Relaxed structures from a DFT study of interstitial H near the interface of amorphous Al2O3 on amorphous SiO2

They can include metastable forms and reference structures, such as a clean host or a free molecule. Learned potentials proposed many of the starting structures, and made any amorphous part.

A periodic cell (Al52HO148Si35, charge -1), relaxed in r2SCAN:
236
Lattice="11 0 0 0 11 0 0 0 24.3453" pbc="T T T"
Al 2.386 8.381 0.041
Al 5.33 0.871 0.15
Al 2.587 2.956 0.125
O 2.704 6.384 0.115
Al 6.426 3.767 0.204
Si 7.132 7.239 0.254
O 1.137 1.989 0.381
Si 9.038 5.104 0.433
O 4.214 8.626 0.369
O 4.058 2.042 0.514
O 2.447 10.261 0.615
Al 0.979 0.233 0.728
Al 10.581 2.801 0.852
O 9.491 1.529 1.178
O 7.963 4.152 1.222
O 6.141 6.441 1.211
Al 9.841 7.729 1.242
O 8.097 8.239 1.24
O 9.676 6 1.676
O 1.921 7.996 1.733
Al 3.886 9.889 1.661
O 5.168 0.112 1.767
O 2.748 3.749 1.757
O 5.687 3.796 1.909
Al 2.411 6.293 1.901
Al 4.255 2.907 2.16
O 0 3.531 2.413
O 0.657 10.863 2.476
Al 8.573 1.202 2.574
O 10.525 8.532 2.596
Al 5.492 6.699 2.815
Al 7.406 9.027 2.778
O 7.54 10.777 2.753
Al 1.265 9.184 2.87
Al 7.212 4.055 2.956
Al 10.383 5.114 3.044
O 1.274 5.526 3.028
O 5.783 8.424 2.971
O 3.74 6.375 3.119
O 7.198 2.193 3.215
Al 1.605 3.665 3.183
O 3.075 9.861 3.217
Al 5.989 0.825 3.268
O 4.464 1.961 3.637
O 8.827 4.334 3.751
Al 0.381 0.858 3.908
O 1.717 1.977 3.89
O 6.365 5.516 3.9
O 9.671 1.327 3.962
O 8.386 8.369 4.077
Al 10.196 7.992 4.317
O 2.833 4.037 4.439
O 10.193 6.265 4.35
O 0.971 8.56 4.515
Al 3.029 5.749 4.706
Al 3.894 10.272 4.701
O 5.582 10.811 4.693
Al 3.213 2.32 4.99
Al 9.423 2.399 5.357
O 10.906 3.321 5.413
Al 9.137 5.192 5.36
O 0.286 10.893 5.455
O 3.037 0.527 5.631
O 3.562 8.797 5.64
Al 6.211 5.923 5.707
O 4.387 5.732 5.802
Al 7.876 8.212 5.777
O 7.996 6.384 5.992
Al 1.872 8.329 5.958
O 8.402 3.644 6.107
O 1.979 6.586 6.09
O 7.986 10.037 6.11
Al 6.514 0.024 6.237
O 6.105 7.715 6.159
O 9.838 8.342 6.185
Al 9.708 10.439 6.418
Al 1.62 0.153 6.593
O 9.513 1.247 6.702
O 6.542 1.654 6.665
O 3.54 2.961 6.702
O 10.299 5.484 6.751
Al 4.731 8.496 6.905
Al 10.98 3.925 7.025
O 6.086 4.594 7
Al 7.103 3.17 7.152
Al 4.325 4.575 7.243
O 5.607 9.975 7.262
O 1.682 9.509 7.356
Al 9.811 6.94 7.598
O 1.274 1.457 7.709
O 1.548 4.245 7.687
Al 1.825 5.964 7.793
Al 2.518 2.82 8.244
O 10.11 10.495 8.175
Al 10.502 1.321 8.307
O 3.524 5.91 8.32
O 10.131 3.113 8.383
O 0.461 6.986 8.453
O 8.756 8.136 8.527
O 3.99 8.759 8.543
O 8.697 5.715 8.75
O 7.348 3.314 8.963
O 4.237 3.665 8.988
Al 2.414 9.382 9.014
Al 5.693 9.626 9.001
Al 8.919 9.734 9.216
Al 8.971 4.064 9.322
O 7.307 10.417 9.325
Al 7.733 7.018 9.412
O 6.211 7.942 9.638
O 5.033 0.137 9.714
Al 5.822 3.678 9.833
O 1.928 2.742 9.935
O 2.406 10.861 9.969
Al 3.703 5.356 10.111
O 10.813 1.046 10.169
O 1.744 5.467 10.188
Al 0.665 6.889 10.229
O 1.877 8.221 10.322
O 5.611 5.319 10.399
Al 6.648 0.67 10.511
Al 1.56 1.254 10.795
O 9.498 9.886 10.835
O 8.271 1.246 10.942
O 9.749 4.185 10.88
O 5.888 2.43 11.108
O 3.988 6.883 11.131
Al 3.999 10.836 11.102
Si 9.634 0.433 11.202
O 7.773 6.777 11.15
Al 5.846 6.991 11.232
O 10.319 7.271 11.202
Al 1.51 3.977 11.274
Si 2.912 7.991 11.635
O 3.309 4.169 11.694
O 3.667 9.337 11.893
O 5.791 10.931 11.939
O 3.067 1 12.055
O 0.921 2.393 12.17
O 7.551 4.017 12.232
Si 9.046 7.098 12.16
Si 9.136 4.314 12.372
Si 6.404 2.986 12.602
O 0.886 4.961 12.619
O 10.183 0.64 12.714
O 1.986 7.388 12.798
O 6.003 7.774 12.81
O 9.242 5.766 13.053
O 8.569 8.255 13.185
Si 10.765 2.047 13.288
Si 3.679 4.043 13.29
O 9.68 3.204 13.378
O 5.285 3.887 13.351
Si 6.069 0.26 13.498
O 6.825 1.712 13.514
Si 1.612 5.995 13.587
Si 3.212 1.115 13.688
Si 7.065 8.427 13.826
O 3.089 2.697 14.005
O 3.043 5.318 14.068
O 6.879 10.039 14.127
O 4.622 0.502 14.181
O 2.082 0.219 14.408
O 0.171 1.847 14.826
O 0.649 6.423 14.796
O 6.986 7.766 15.305
Si 1.032 0.697 15.55
O 0.105 10.505 16.073
Si 10.932 6.582 16.221
O 10.337 8.077 16.424
O 9.723 5.527 16.471
O 1.865 1.342 16.751
Si 6.788 7.878 16.904
Si 10.619 9.461 17.209
O 1.047 6.32 17.344
O 5.341 7.261 17.295
O 6.969 9.465 17.352
O 8.075 1.245 17.637
O 7.764 6.812 17.633
O 1.515 3.744 17.653
Si 8.79 5.582 17.808
O 3.061 8.199 17.817
O 8.138 4.072 17.971
O 9.344 10.017 18.011
Si 1.774 2.222 18.085
Si 7.868 10.641 18.099
O 3.338 5.599 18.225
Si 1.758 5.22 18.266
Si 4.102 7.043 18.283
O 0.713 9.252 18.356
Si 7.964 2.585 18.627
Si 2.224 9.116 18.838
O 3.175 2.126 18.901
O 2.91 10.564 18.868
O 0.638 1.57 19.069
O 9.687 6.064 19.071
O 6.487 2.369 19.288
O 7.203 10.83 19.58
O 1.048 5.217 19.727
Si 3.298 0.793 19.825
O 4.496 7.245 19.848
O 9.022 2.492 19.874
Si 6.301 1.038 20.217
O 4.777 0.576 20.334
O 2.268 8.451 20.303
Si 10.633 5.739 20.354
Si 0.672 1.29 20.688
O 2.22 0.922 21.046
Si 3.45 7.62 21.05
O 10.645 0.167 21.197
O 9.715 4.697 21.184
Si 9.635 3.114 21.261
O 0.178 2.633 21.431
O 10.982 6.862 21.42
O 6.675 1.401 21.716
O 2.775 6.347 21.774
O 4.267 8.56 22.078
O 9.901 8.959 22.194
O 8.769 2.641 22.541
Si 0.053 7.909 22.645
Si 10.026 10.508 22.566
O 8.537 0.055 22.901
Si 7.745 1.445 22.901
O 1.536 8.496 22.894
O 4.876 5.782 22.982
Si 3.291 5.571 23.109
O 2.715 4.077 23.206
H 5.484 4.981 23.25
Si 5.11 9.007 23.36
O 5.263 10.592 23.375
O 6.514 8.227 23.496
O 8.205 6.209 23.916
O 10.926 10.671 23.865
O 10.646 7.415 24.124
O 10.195 4.186 24.193
O 6.871 1.727 24.279

A periodic cell (Al52HO148Si35, net moment 1 μB), relaxed in r2SCAN:
236
Lattice="11 0 0 0 11 0 0 0 24.3453" pbc="T T T"
Al 2.529 2.81 0.038
Al 2.168 8.885 0.009
Al 5.461 1.054 0.118
O 0.95 2.024 0.249
O 3.035 6.165 0.335
Si 7.061 7.495 0.272
O 3.993 8.946 0.259
Si 8.813 5.236 0.427
O 4.205 2.233 0.467
Al 5.913 4.891 0.615
O 2.2 10.59 0.646
Al 0.503 0.39 0.848
Al 10.507 2.908 0.803
O 7.574 4.416 1.141
O 9.675 1.422 1.227
O 6.008 6.615 1.198
Al 9.831 7.797 1.215
O 8.074 8.374 1.239
O 1.83 8.143 1.594
Al 3.713 10.229 1.573
O 5.146 0.239 1.715
O 2.578 3.52 1.723
O 9.469 6.096 1.667
Al 2.375 6.468 1.901
O 5.372 4.186 2.117
Al 4.162 2.961 2.156
O 10.864 3.58 2.393
Al 8.544 1.285 2.555
O 10.506 8.536 2.597
O 0.513 10.901 2.588
O 1.173 5.576 2.823
Al 7.417 9.129 2.843
O 7.511 10.873 2.765
Al 5.393 6.84 2.946
Al 1.218 9.256 2.876
O 7.1 2.312 3.017
Al 7.098 4.168 3.002
Al 10.304 5.199 2.97
O 5.816 8.508 2.995
Al 1.511 3.718 3.124
Al 5.937 0.902 3.245
O 3.634 6.565 3.219
O 3.032 9.962 3.162
O 4.416 2.016 3.625
O 8.729 4.446 3.685
O 1.624 2.048 3.918
O 6.336 5.663 3.94
Al 0.287 0.937 3.992
O 9.558 1.401 4.004
O 8.396 8.413 4.094
O 10.203 6.279 4.341
Al 10.197 8.012 4.338
O 2.748 4.128 4.38
O 0.975 8.585 4.507
Al 3.86 10.333 4.668
O 5.554 10.87 4.667
Al 3.028 5.801 4.777
Al 3.134 2.389 4.972
Al 9.129 5.21 5.346
Al 9.371 2.381 5.468
O 10.847 3.3 5.457
O 0.232 10.93 5.496
O 2.987 0.572 5.599
O 3.558 8.845 5.6
O 4.395 5.74 5.83
Al 6.213 5.972 5.769
Al 7.883 8.239 5.802
O 8.001 6.415 6.008
Al 1.873 8.365 5.962
O 8.35 3.681 6.069
O 1.986 6.624 6.125
O 7.969 10.06 6.115
Al 6.5 0.061 6.22
O 6.101 7.76 6.171
O 9.839 8.366 6.195
Al 9.689 10.433 6.472
Al 1.601 0.181 6.602
O 6.553 1.705 6.588
O 3.505 3.01 6.669
O 10.289 5.495 6.739
O 9.46 1.238 6.789
Al 4.721 8.562 6.885
O 6.09 4.634 7.04
Al 10.971 3.943 7.052
Al 7.092 3.201 7.17
Al 4.328 4.581 7.273
O 5.591 10.033 7.261
O 1.69 9.535 7.352
Al 9.808 6.929 7.624
O 1.265 1.479 7.721
O 1.539 4.264 7.699
Al 1.833 5.977 7.84
O 10.133 10.481 8.211
Al 2.513 2.835 8.254
O 3.533 5.897 8.349
Al 10.503 1.324 8.358
O 10.121 3.124 8.4
O 0.455 6.989 8.47
O 8.753 8.133 8.533
O 3.993 8.766 8.522
O 8.704 5.708 8.768
O 7.346 3.31 8.972
O 4.246 3.625 8.972
Al 2.423 9.397 9.017
Al 5.71 9.626 9.002
Al 8.935 9.722 9.249
O 7.324 10.41 9.326
Al 8.97 4.06 9.365
Al 7.734 7.013 9.428
O 6.214 7.94 9.649
O 5.055 0.135 9.719
O 1.917 2.75 9.944
Al 5.815 3.659 9.851
O 2.423 10.872 9.967
Al 3.704 5.358 10.144
O 10.83 1.044 10.197
O 1.748 5.474 10.195
Al 0.672 6.897 10.25
O 1.89 8.229 10.317
O 5.606 5.301 10.412
Al 6.668 0.659 10.523
Al 1.582 1.257 10.816
O 8.291 1.246 10.936
O 9.775 4.169 10.911
O 9.509 9.882 10.865
O 5.91 2.413 11.121
O 3.999 6.889 11.137
Al 4.023 10.839 11.106
Si 9.646 0.431 11.227
O 7.773 6.758 11.163
O 10.313 7.268 11.201
Al 1.508 3.973 11.286
Al 5.854 6.981 11.251
Si 2.924 8.001 11.635
O 3.319 4.16 11.691
O 3.678 9.345 11.894
O 5.818 10.91 11.947
O 3.1 1.017 12.043
O 0.94 2.378 12.202
Si 9.05 7.088 12.17
O 7.588 3.986 12.259
Si 9.17 4.301 12.41
Si 6.434 2.959 12.617
O 0.905 4.961 12.629
O 10.178 0.64 12.741
O 1.994 7.388 12.786
O 6.01 7.749 12.834
O 9.258 5.763 13.07
O 8.576 8.257 13.178
Si 10.789 2.027 13.331
O 5.306 3.86 13.35
Si 3.702 4.026 13.287
O 9.731 3.212 13.431
Si 6.083 0.236 13.512
O 6.852 1.682 13.525
Si 1.656 5.991 13.582
Si 3.228 1.109 13.68
Si 7.08 8.403 13.842
O 3.098 2.689 14.009
O 3.088 5.317 14.052
O 4.634 0.498 14.181
O 6.87 10.008 14.158
O 2.092 0.183 14.353
O 0.725 6.417 14.809
O 0.185 1.773 14.87
O 7.057 7.717 15.311
Si 1.073 0.61 15.543
O 0.192 10.399 16.106
Si 0.052 6.487 16.255
O 9.845 5.425 16.463
O 10.455 7.968 16.526
O 1.962 1.22 16.728
Si 6.895 7.784 16.913
O 1.189 6.15 17.339
O 5.457 7.146 17.306
Si 10.733 9.369 17.269
O 7.086 9.361 17.395
O 8.188 1.131 17.605
O 7.881 6.711 17.619
O 1.635 3.585 17.739
Si 8.905 5.481 17.789
O 3.154 8.028 17.836
O 8.263 3.97 17.945
Si 1.89 2.044 18.095
O 9.464 9.925 18.081
Si 7.984 10.545 18.12
Si 1.894 5.08 18.298
O 3.477 5.46 18.293
Si 4.235 6.91 18.305
O 0.835 9.165 18.417
Si 8.075 2.48 18.576
O 3.297 1.913 18.89
Si 2.329 8.908 18.894
O 3.094 10.313 19.007
O 0.774 1.325 19.066
O 9.809 5.953 19.059
O 6.583 2.292 19.213
O 7.329 10.778 19.603
O 9.126 2.355 19.834
O 1.182 5.121 19.761
Si 3.444 0.619 19.854
O 4.679 7.164 19.86
Si 6.424 1.004 20.198
Si 10.738 5.601 20.341
O 2.342 8.125 20.314
O 4.921 0.503 20.386
Si 0.799 1.139 20.694
O 2.348 0.767 21.072
Si 3.655 7.533 21.076
Si 9.776 2.971 21.201
O 9.801 4.558 21.152
O 10.791 0.067 21.332
O 0.34 2.546 21.321
O 0.077 6.691 21.451
O 6.811 1.496 21.663
O 3.356 6.272 22.014
O 4.316 8.728 21.954
O 9.909 8.819 22.102
O 9.018 2.45 22.53
Si 0.042 7.778 22.619
Si 10.016 10.345 22.574
H 2.794 1.488 22.836
O 8.524 10.912 22.811
Si 7.855 1.377 22.867
O 1.514 8.405 22.87
O 2.545 4.046 23.204
Si 3.477 5.345 23.341
Si 4.978 9.264 23.298
O 5.156 10.835 23.299
O 5.041 4.902 23.519
O 6.351 8.442 23.568
O 7.958 6.334 23.889
O 10.777 10.368 23.999
O 10.553 7.319 24.089
O 7.057 1.675 24.237
O 9.892 4.237 24.217

A periodic cell (Al52HO148Si35, charge +1), relaxed in r2SCAN:
236
Lattice="11 0 0 0 11 0 0 0 24.3453" pbc="T T T"
Al 2.166 8.847 0.03
Al 2.555 2.796 0.147
Al 5.436 0.955 0.164
O 1.01 1.971 0.262
O 2.923 5.912 0.263
Si 7.078 7.409 0.273
O 4.003 8.796 0.329
Si 8.854 5.147 0.399
O 4.173 2.133 0.509
Al 5.969 4.801 0.597
O 2.28 10.528 0.692
Al 10.545 2.839 0.839
Al 0.596 0.339 0.92
O 7.626 4.331 1.135
O 9.72 1.357 1.248
O 6.012 6.525 1.177
Al 9.839 7.745 1.211
O 8.078 8.285 1.251
O 9.552 6.017 1.609
O 1.821 8.031 1.574
Al 3.775 10.094 1.636
O 5.17 0.155 1.756
O 2.612 3.512 1.773
Al 2.381 6.351 1.868
O 5.419 4.092 2.091
Al 4.189 2.9 2.206
O 10.9 3.526 2.404
Al 8.58 1.214 2.576
O 10.517 8.477 2.597
O 0.567 10.822 2.627
Al 7.419 9.063 2.85
O 7.54 10.806 2.768
O 1.194 5.516 2.863
Al 5.406 6.766 2.933
Al 1.244 9.154 2.894
O 7.135 2.242 3.031
Al 7.129 4.098 3.007
Al 10.324 5.147 2.975
O 5.81 8.443 2.952
Al 1.52 3.663 3.189
O 3.65 6.472 3.173
O 3.053 9.839 3.2
Al 5.971 0.836 3.277
O 4.452 1.955 3.656
O 8.756 4.394 3.671
O 1.656 1.982 3.928
O 6.352 5.596 3.924
Al 0.325 0.862 4.025
O 9.6 1.339 4.014
O 8.396 8.358 4.101
O 10.201 6.235 4.331
Al 10.198 7.964 4.349
O 2.779 4.063 4.405
O 0.98 8.514 4.523
Al 3.878 10.252 4.705
O 5.574 10.788 4.676
Al 3.031 5.753 4.772
Al 3.166 2.323 5.004
Al 9.141 5.164 5.346
O 10.871 3.269 5.441
Al 9.399 2.336 5.467
O 0.258 10.866 5.521
O 3.008 0.508 5.614
O 3.566 8.772 5.636
O 4.408 5.697 5.811
Al 6.224 5.923 5.762
Al 7.892 8.19 5.818
O 8.006 6.363 5.995
Al 1.874 8.304 5.988
O 8.364 3.631 6.052
O 1.991 6.562 6.125
O 7.987 10.012 6.125
Al 6.517 0.005 6.234
O 6.111 7.71 6.179
O 9.848 8.315 6.197
Al 9.705 10.387 6.487
Al 1.623 0.127 6.629
O 6.568 1.657 6.566
O 3.532 2.952 6.686
O 10.299 5.453 6.734
O 9.486 1.197 6.787
Al 4.732 8.497 6.922
Al 10.995 3.906 7.045
O 6.099 4.583 7.026
Al 7.104 3.152 7.157
Al 4.338 4.544 7.266
O 5.598 9.982 7.266
O 1.7 9.485 7.373
Al 9.824 6.888 7.628
O 1.283 1.439 7.729
O 1.564 4.219 7.693
Al 1.849 5.932 7.854
O 10.143 10.446 8.224
Al 2.533 2.794 8.268
O 3.559 5.878 8.333
Al 10.519 1.288 8.364
O 10.137 3.089 8.389
O 0.47 6.955 8.46
O 8.764 8.102 8.527
O 4.003 8.745 8.552
O 8.713 5.674 8.755
O 7.358 3.272 8.959
O 4.25 3.607 8.977
Al 2.434 9.376 9.037
Al 5.714 9.61 9.012
Al 8.938 9.689 9.257
O 7.33 10.39 9.33
Al 8.982 4.026 9.352
Al 7.741 6.979 9.412
O 6.225 7.914 9.624
O 5.061 0.126 9.72
Al 5.83 3.643 9.838
O 1.929 2.721 9.954
O 2.432 10.858 9.982
Al 3.721 5.336 10.132
O 10.837 1.02 10.204
O 1.765 5.449 10.165
Al 0.685 6.873 10.24
O 1.895 8.205 10.322
O 5.62 5.287 10.391
Al 6.674 0.652 10.519
Al 1.583 1.234 10.832
O 8.296 1.234 10.937
O 9.787 4.147 10.899
O 9.507 9.862 10.873
O 5.912 2.412 11.12
O 7.782 6.738 11.147
O 4.006 6.864 11.131
Al 4.032 10.832 11.116
Si 9.647 0.411 11.229
Al 5.861 6.97 11.222
O 10.323 7.25 11.18
Al 1.516 3.957 11.277
Si 2.939 7.983 11.631
O 3.321 4.154 11.695
O 3.696 9.325 11.884
O 5.818 10.922 11.95
O 3.092 0.983 12.081
Si 9.06 7.075 12.148
O 0.945 2.369 12.211
O 7.592 3.994 12.239
Si 9.176 4.294 12.394
Si 6.436 2.975 12.609
O 0.9 4.965 12.6
O 10.181 0.625 12.744
O 2.006 7.387 12.789
O 6.017 7.786 12.777
O 9.268 5.756 13.056
O 8.594 8.251 13.151
Si 10.781 2.019 13.322
O 5.312 3.881 13.346
Si 3.705 4.035 13.29
O 9.728 3.206 13.425
Si 6.108 0.255 13.506
O 6.865 1.704 13.522
Si 1.638 5.992 13.565
Si 3.259 1.114 13.71
Si 7.091 8.425 13.782
O 3.12 2.695 14.025
O 3.059 5.311 14.062
O 6.914 10.026 14.13
O 4.669 0.506 14.202
O 2.154 0.217 14.47
O 0.666 6.434 14.765
O 0.167 1.765 14.869
O 7.025 7.718 15.242
Si 1.062 0.638 15.578
O 0.247 10.376 16.121
Si 10.957 6.547 16.184
O 9.777 5.455 16.422
O 10.326 8.015 16.471
O 1.802 1.293 16.85
Si 6.854 7.861 16.826
O 1.108 6.322 17.29
O 5.373 7.378 17.264
O 7.122 9.437 17.262
Si 10.704 9.37 17.256
O 8.133 1.21 17.594
O 7.754 6.73 17.558
O 1.797 3.787 17.662
Si 8.82 5.545 17.734
O 8.188 4.032 17.971
Si 7.977 10.598 18.038
Si 1.897 2.26 18.096
O 3.296 8.544 18.071
O 9.475 10.031 18.053
Si 1.859 5.297 18.249
O 3.385 5.825 18.286
Si 4.225 7.224 18.35
O 0.754 9.077 18.445
Si 8.012 2.534 18.583
O 3.341 1.984 18.809
O 9.743 6.108 18.954
Si 2.188 9.048 19.125
O 0.81 1.793 19.251
O 6.558 2.287 19.304
O 7.298 10.737 19.52
O 1.085 5.202 19.686
O 2.494 10.565 19.654
O 9.085 2.419 19.832
Si 3.401 0.835 19.917
O 4.726 7.259 19.907
Si 6.403 0.915 20.173
Si 10.649 5.754 20.241
O 4.865 0.426 20.259
O 2.3 8.026 20.372
Si 0.756 1.504 20.834
O 9.668 4.743 21.03
Si 3.643 7.459 21.111
O 2.473 1.585 21.242
Si 9.498 3.188 21.212
O 0.271 0.12 21.437
O 10.987 6.828 21.361
O 10.992 2.655 21.623
O 6.704 1.164 21.707
H 2.738 2.432 21.713
O 3.365 6.114 21.952
O 9.979 9.026 22.042
O 4.248 8.621 22.055
O 8.432 2.923 22.387
Si -0.001 7.866 22.577
Si 10.256 10.503 22.586
O 8.935 0.394 22.713
Si 7.785 1.506 22.833
O 1.513 8.359 22.89
O 2.707 3.756 23.05
Si 3.506 5.182 23.276
Si 4.962 9.16 23.368
O 5.064 10.738 23.361
O 5.072 4.804 23.508
O 6.373 8.385 23.582
O 7.957 6.236 23.881
O 10.433 7.376 24
O 10.895 10.335 24.05
O 7.015 1.601 24.238
O 9.935 4.132 24.192

A periodic cell (Al52HO148Si35, charge -1), relaxed in r2SCAN:
236
Lattice="11 0 0 0 11 0 0 0 24.3453" pbc="T T T"
Al 5.33 1.052 0.141
Al 2.427 8.22 0.109
O 2.925 6.324 0.197
Si 7.162 7.418 0.246
O 4.22 8.691 0.322
O 1.168 1.978 0.45
Si 8.947 5.146 0.45
O 4.112 2.283 0.571
Al 6.026 4.823 0.593
Al 0.909 0.221 0.73
O 2.327 10.155 0.669
Al 10.652 2.852 0.872
O 9.526 1.597 1.199
O 7.683 4.352 1.155
O 6.106 6.553 1.181
O 8.124 8.319 1.243
Al 9.872 7.731 1.25
Al 3.846 9.973 1.598
O 5.101 0.205 1.728
O 9.574 6.026 1.699
O 1.896 7.825 1.76
O 2.693 4.125 1.933
Al 2.443 6.048 1.974
O 5.475 4.172 2.11
Al 4.094 3.12 2.154
O 10.977 3.639 2.42
Al 8.522 1.307 2.542
O 0.622 10.853 2.488
O 10.527 8.55 2.585
O 7.486 10.885 2.727
Al 1.299 9.149 2.817
Al 7.41 9.144 2.797
Al 5.447 6.788 2.92
O 5.809 8.487 2.925
Al 7.144 4.137 3.016
O 7.1 2.304 3.108
Al 10.349 5.187 3.087
Al 5.889 0.937 3.22
O 3.731 6.429 3.223
O 3.084 9.85 3.176
Al 1.533 3.746 3.296
O 1.207 5.615 3.255
O 4.397 2.088 3.595
O 8.777 4.367 3.745
Al 0.334 0.883 3.883
O 1.668 2.019 3.881
O 9.612 1.391 3.954
O 6.409 5.661 3.965
O 8.377 8.483 4.089
Al 10.186 8.076 4.325
O 10.047 6.357 4.351
O 0.961 8.609 4.506
O 2.732 4.077 4.601
Al 3.855 10.314 4.669
O 5.532 10.901 4.659
Al 2.953 5.799 4.773
Al 3.178 2.365 5.004
Al 9.406 2.454 5.362
O 10.883 3.381 5.399
Al 9.072 5.26 5.38
O 0.242 10.944 5.453
O 2.996 0.565 5.601
O 3.53 8.855 5.629
O 4.359 5.772 5.84
Al 6.178 6.003 5.774
Al 7.865 8.286 5.793
Al 1.84 8.386 5.964
O 8.373 3.702 6.104
O 7.974 6.466 6.083
O 6.073 7.802 6.133
O 7.949 10.108 6.119
Al 6.471 0.091 6.213
O 1.955 6.656 6.153
O 9.821 8.42 6.191
Al 9.676 10.5 6.42
Al 1.585 0.199 6.58
O 6.524 1.722 6.63
O 9.491 1.31 6.709
O 3.554 2.958 6.745
O 10.281 5.533 6.735
Al 4.699 8.57 6.891
Al 10.976 3.982 7.014
O 6.074 4.65 7.037
Al 7.088 3.22 7.167
Al 4.309 4.599 7.269
O 5.57 10.049 7.257
O 1.66 9.562 7.359
Al 9.786 6.973 7.603
O 1.255 1.498 7.706
O 1.545 4.284 7.686
Al 1.82 6.004 7.841
O 10.085 10.55 8.174
Al 10.487 1.371 8.312
Al 2.501 2.846 8.253
O 10.129 3.167 8.381
O 3.519 5.932 8.356
O 0.433 7.011 8.475
O 8.739 8.171 8.529
O 3.976 8.795 8.535
O 8.698 5.747 8.773
O 7.346 3.342 8.975
O 4.234 3.694 9.023
Al 2.397 9.415 9.014
Al 5.683 9.657 8.996
Al 8.908 9.769 9.213
Al 8.97 4.096 9.343
O 7.293 10.443 9.324
Al 7.726 7.05 9.425
O 6.2 7.969 9.648
O 5.026 0.162 9.725
O 1.91 2.768 9.944
Al 5.822 3.696 9.858
O 2.394 10.885 9.976
Al 3.705 5.365 10.132
O 10.805 1.082 10.172
O 1.731 5.489 10.201
Al 0.656 6.914 10.245
O 1.875 8.243 10.322
O 5.616 5.333 10.433
Al 6.641 0.685 10.524
Al 1.553 1.277 10.804
O 9.498 9.911 10.826
O 8.265 1.268 10.938
O 9.741 4.193 10.908
O 5.896 2.439 11.127
O 3.987 6.902 11.138
Al 3.993 10.853 11.106
Si 9.628 0.458 11.199
O 7.77 6.799 11.16
Al 5.844 7.007 11.249
O 10.317 7.294 11.22
Al 1.501 3.995 11.29
Si 2.91 8.01 11.636
O 3.303 4.178 11.708
O 3.661 9.357 11.899
O 5.796 10.928 11.949
O 3.077 1.033 12.046
O 0.919 2.398 12.193
Si 9.043 7.115 12.171
O 7.558 4.013 12.285
Si 9.142 4.324 12.407
Si 6.409 2.977 12.628
O 0.888 4.976 12.639
O 10.162 0.655 12.715
O 1.99 7.4 12.798
O 6.003 7.764 12.839
O 9.237 5.786 13.069
O 8.571 8.288 13.178
Si 10.763 2.042 13.313
Si 3.675 4.037 13.302
O 9.709 3.229 13.42
O 5.279 3.865 13.372
Si 6.058 0.249 13.514
O 6.826 1.695 13.532
Si 1.634 6.007 13.595
Si 3.2 1.117 13.682
Si 7.075 8.419 13.845
O 3.068 2.697 14.017
O 3.061 5.325 14.075
O 4.607 0.506 14.184
O 6.845 10.021 14.164
O 2.058 0.188 14.345
O 0.699 6.441 14.821
O 0.145 1.778 14.853
O 7.075 7.721 15.308
Si 1.042 0.626 15.535
O 0.163 10.426 16.125
Si 0.031 6.513 16.272
O 9.826 5.446 16.481
O 10.443 7.996 16.556
O 1.942 1.27 16.691
Si 6.893 7.784 16.91
O 5.447 7.138 17.265
Si 10.722 9.399 17.301
O 1.167 6.183 17.355
O 7.084 9.359 17.385
O 8.166 1.137 17.637
O 7.871 6.718 17.641
O 1.579 3.628 17.706
Si 8.885 5.474 17.809
O 3.123 7.978 17.797
O 8.212 3.974 17.932
Si 1.799 2.083 18.063
O 9.445 9.936 18.117
Si 7.954 10.549 18.141
Si 1.877 5.101 18.298
O 3.47 5.441 18.267
Si 4.229 6.892 18.271
O 0.857 9.215 18.425
Si 8.029 2.493 18.6
Si 2.372 8.93 18.848
O 3.213 10.301 18.812
O 0.608 1.39 18.948
O 3.17 1.929 18.908
O 9.786 5.906 19.091
O 6.53 2.292 19.219
O 7.228 10.766 19.589
Si 3.356 0.574 19.784
O 1.194 5.153 19.771
O 4.694 7.161 19.812
O 9.074 2.424 19.855
Si 6.338 1 20.205
O 2.412 8.209 20.303
O 4.813 0.558 20.398
Si 10.748 5.617 20.373
Si 0.642 1.054 20.559
O 2.131 0.49 20.848
O 10.51 0.056 21.107
Si 3.696 7.536 21.054
Si 9.754 2.967 21.241
O 9.88 4.553 21.222
O 0.296 2.439 21.325
O 0.055 6.766 21.428
O 6.768 1.448 21.661
O 3.396 6.23 21.938
O 4.405 8.655 21.979
O 9.946 8.863 22.203
O 8.918 2.497 22.535
Si 9.985 10.431 22.532
Si 0.09 7.806 22.659
H 2.976 1.325 22.851
Si 7.781 1.396 22.906
O 1.595 8.301 22.945
O 8.487 10.941 22.893
O 2.517 4.071 23.218
Si 3.461 5.345 23.304
Si 5.094 9.157 23.33
O 5.215 10.726 23.393
O 6.498 8.343 23.491
O 5.009 4.916 23.587
O 10.916 10.671 23.799
Al 2.635 2.476 23.852
O 8.07 6.238 23.904
O 10.588 7.31 24.114
O 6.897 1.749 24.21
O 10.059 4.188 24.235
